Relaxed point defects in MnNaO2 (C2/m)

Each is one defect in a periodic cell, named by the atoms that it adds and removes. Nearby atoms may have rearranged, and its site needn't be the most stable one. Unless it was free, the lattice is the bulk crystal's, which may come from another functional.

One Mn vacancy (Mn19Na20O40, net moment 3 μB), relaxed in r2SCAN+U:
79
Lattice="5.1262 -7.168 -5.2958 -5.6677 -8.5977 0.0038 -20.4011 -17.1838 -5.303" pbc="T T T"
O -14.16 -22.782 -9.665
O -17.471 -27.206 -9.485
O -14.476 -25.974 -9.457
O -11.741 -21.484 -9.531
Na -16.33 -25.753 -8.033
Na -13.644 -24.373 -8.038
Na -16.385 -22.969 -7.991
Na -10.746 -22.916 -7.963
Na -22.099 -28.644 -7.914
Na -19.219 -27.215 -7.939
Na -19.238 -24.357 -7.933
Na -13.524 -21.447 -7.932
Na -10.724 -20.023 -7.944
Na -7.882 -18.673 -7.921
O -23.845 -25.738 -6.436
O -18.259 -22.93 -6.397
O -21.143 -21.502 -6.383
O -15.395 -21.505 -6.421
O -6.91 -20.061 -6.358
O -18.317 -20.045 -6.402
O -12.534 -20.047 -6.385
O -15.355 -18.624 -6.436
O -9.734 -18.622 -6.358
O -12.581 -17.18 -6.382
O -6.875 -17.182 -6.389
O -9.721 -15.761 -6.399
O -4.013 -15.749 -6.39
O -6.863 -14.319 -6.392
O -4.075 -12.888 -6.353
O -21.327 -24.367 -6.287
O -1.665 -14.194 -6.216
Mn -6.104 -15.758 -5.361
Mn -23.336 -24.351 -5.29
Mn -20.47 -22.922 -5.272
Mn -17.599 -21.482 -5.297
Mn -14.744 -20.058 -5.309
Mn -20.443 -20.015 -5.252
Mn -11.882 -18.608 -5.279
Mn -14.784 -17.208 -5.285
Mn -9.009 -17.187 -5.299
Mn -11.905 -15.752 -5.285
Mn -9.023 -14.329 -5.318
Mn -3.279 -14.325 -5.311
Mn -6.143 -12.877 -5.321
Mn -0.533 -12.93 -5.285
Mn -3.363 -11.45 -5.267
Mn -0.478 -10.039 -5.329
Mn 2.378 -8.601 -5.327
Mn -17.762 -18.601 -5.236
O -5.274 -14.325 -4.325
O 0.388 -8.59 -4.333
O -16.861 -20.059 -4.24
O -14.052 -18.63 -4.205
O -16.949 -17.162 -4.211
O -11.213 -17.183 -4.163
O -14.07 -15.779 -4.21
O -8.3 -15.759 -4.214
O -11.211 -14.325 -4.197
O -14.044 -12.933 -4.222
O -8.345 -12.904 -4.223
O -2.688 -12.923 -4.164
O -5.511 -11.451 -4.181
O 0.175 -11.468 -4.221
O -2.664 -10.024 -4.188
O 2.859 -7.166 -4.185
Na -13.08 -14.307 -2.665
Na -10.204 -12.895 -2.68
Na -7.405 -11.501 -2.669
Na -10.209 -10.021 -2.686
Na -1.709 -5.741 -2.652
Na -4.574 -9.989 -2.57
Na -7.341 -8.593 -2.571
Na -1.691 -8.623 -2.635
Na -4.54 -7.183 -2.624
Na 1.142 -4.298 -2.622
O -9.223 -11.451 -1.085
O -3.521 -5.737 -1.13
O -6.823 -10.16 -0.938
Mn -2.832 -4.299 -0.017
